Relaxed structures: R-3m Bi2Te2Se(0001) on Fm-3m CaF2(111)

3 cells of Bi2Te2Se(0001) on 4 of CaF2(111), with [1-100] along [10-1]; the film is strained by +2.9% and +2.9% in the plane and −2.7% along its normal. The learned potential PET-MAD placed the film on the substrate, for up to three pairs of terminations. DFT then relaxed up to 6 Å on each side of the interface, with the rest of the substrate held and the rest of the film rigid, and the same atoms of each slab alone.

The interface (18 Bi, 24 Ca, 48 F, 9 Se and 18 Te atoms), relaxed in r2SCAN+rVV10:
117
Lattice="7.6747 0 0 -3.8374 6.6465 0 0 0 60.48" pbc="T T F"
F 0.004 0.002 6.674
F 3.842 0.002 6.674
F -1.914 3.325 6.674
F 1.923 3.325 6.674
Ca 1.921 1.106 7.483
Ca 5.758 1.106 7.483
Ca 0.002 4.429 7.483
Ca 3.839 4.429 7.483
F 0.004 2.216 8.273
F 3.842 2.216 8.273
F -1.914 5.539 8.273
F 1.923 5.539 8.273
F 1.919 1.107 9.815
F 5.756 1.107 9.815
F 0 4.431 9.815
F 3.838 4.431 9.815
Ca -0.004 2.215 10.599
Ca 3.834 2.215 10.599
Ca -1.922 5.538 10.599
Ca 1.915 5.538 10.599
F 1.919 3.322 11.388
F 5.756 3.322 11.388
F 0 6.645 11.388
F 3.838 6.645 11.388
F 0 2.216 12.959
F 3.837 2.216 12.959
F -1.919 5.539 12.959
F 1.919 5.539 12.959
Ca 0 0 13.742
Ca 3.837 0 13.742
Ca -1.919 3.323 13.742
Ca 1.919 3.323 13.742
F 1.919 1.108 14.526
F 5.756 1.108 14.526
F 0 4.431 14.526
F 3.837 4.431 14.526
F 0 0 16.092
F 3.837 0 16.092
F -1.919 3.323 16.092
F 1.919 3.323 16.092
Ca 1.919 1.108 16.875
Ca 5.756 1.108 16.875
Ca 0 4.431 16.875
Ca 3.837 4.431 16.875
F 0 2.216 17.659
F 3.837 2.216 17.659
F -1.919 5.539 17.659
F 1.919 5.539 17.659
F 1.919 1.107 19.222
F 5.756 1.107 19.223
F 0 4.43 19.223
F 3.838 4.429 19.223
Ca 0.001 2.212 20
Ca 3.837 2.214 19.997
Ca -1.918 5.538 19.999
Ca 1.92 5.538 20.004
F -1.918 3.321 20.787
F 1.917 3.322 20.788
F 0.001 6.646 20.789
F 3.839 6.643 20.788
F 0.002 2.2 22.33
F 3.83 2.217 22.326
F -1.916 5.541 22.33
F 1.924 5.539 22.337
Ca 0.001 0.002 23.122
Ca 1.927 3.314 23.114
Ca 5.754 3.321 23.101
Ca -0.005 6.643 23.114
F 1.922 1.101 23.925
F 5.723 1.117 23.895
F 0.014 4.399 23.872
F 3.855 4.446 23.904
Te 3.197 3.04 26.842
Te 7.103 0.849 26.85
Te -0.636 5.337 26.855
Bi 1.943 0.861 28.547
Bi 5.777 3.078 28.543
Bi 1.946 5.288 28.529
Se 4.543 0.869 30.335
Se 0.631 3.106 30.338
Se 4.489 5.248 30.334
Bi 7.06 0.86 32.125
Bi 3.222 3.075 32.125
Bi -0.615 5.291 32.125
Te 1.942 0.859 33.821
Te 5.779 3.075 33.821
Te 1.942 5.29 33.821
Te 4.503 0.859 36.874
Te 0.666 3.075 36.874
Te 4.503 5.29 36.874
Bi 7.062 0.858 38.571
Bi 3.224 3.074 38.571
Bi -0.613 5.289 38.571
Se 1.943 0.859 40.362
Se 5.781 3.074 40.362
Se 1.943 5.29 40.362
Bi 4.501 0.86 42.157
Bi 0.664 3.075 42.157
Bi 4.501 5.291 42.157
Te 7.058 0.859 43.853
Te 3.221 3.075 43.853
Te -0.616 5.29 43.853
Te 1.945 0.859 46.906
Te 5.782 3.075 46.906
Te 1.945 5.29 46.906
Bi 4.504 0.858 48.602
Bi 0.666 3.074 48.602
Bi 4.504 5.289 48.602
Se 7.065 0.862 50.377
Se 3.228 3.077 50.377
Se -0.61 5.293 50.377
Bi 1.947 0.861 52.175
Bi 5.785 3.076 52.175
Bi 1.947 5.292 52.175
Te 4.508 0.862 53.865
Te 0.671 3.078 53.865
Te 4.508 5.293 53.865

The strained slab of R-3m Bi2Te2Se(0001) alone (18 Bi, 9 Se and 18 Te atoms), relaxed in r2SCAN+rVV10:
45
Lattice="7.6747 0 0 -3.8374 6.6465 0 0 0 40.32" pbc="T T F"
Te 7.061 0.837 6.66
Te 3.225 3.053 6.663
Te -0.614 5.271 6.661
Bi 1.943 0.843 8.351
Bi 5.781 3.056 8.351
Bi 1.941 5.272 8.351
Se 4.506 0.841 10.148
Se 0.667 3.056 10.147
Se 4.506 5.271 10.143
Bi 7.06 0.84 11.92
Bi 3.223 3.056 11.92
Bi -0.615 5.271 11.92
Te 1.942 0.84 13.616
Te 5.779 3.055 13.616
Te 1.942 5.271 13.616
Te 4.503 0.84 16.67
Te 0.666 3.055 16.67
Te 4.503 5.271 16.67
Bi 7.062 0.839 18.366
Bi 3.225 3.054 18.366
Bi -0.613 5.27 18.366
Se 1.944 0.84 20.157
Se 5.781 3.055 20.157
Se 1.944 5.271 20.157
Bi 4.502 0.84 21.952
Bi 0.664 3.056 21.952
Bi 4.502 5.271 21.952
Te 7.059 0.84 23.648
Te 3.221 3.055 23.648
Te -0.616 5.271 23.648
Te 1.945 0.84 26.701
Te 5.783 3.055 26.701
Te 1.945 5.271 26.701
Bi 4.504 0.839 28.397
Bi 0.666 3.054 28.397
Bi 4.504 5.27 28.397
Se 7.065 0.843 30.172
Se 3.228 3.058 30.172
Se -0.61 5.274 30.172
Bi 1.948 0.842 31.97
Bi 5.785 3.057 31.97
Bi 1.948 5.273 31.97
Te 4.508 0.843 33.66
Te 0.671 3.058 33.66
Te 4.508 5.274 33.66
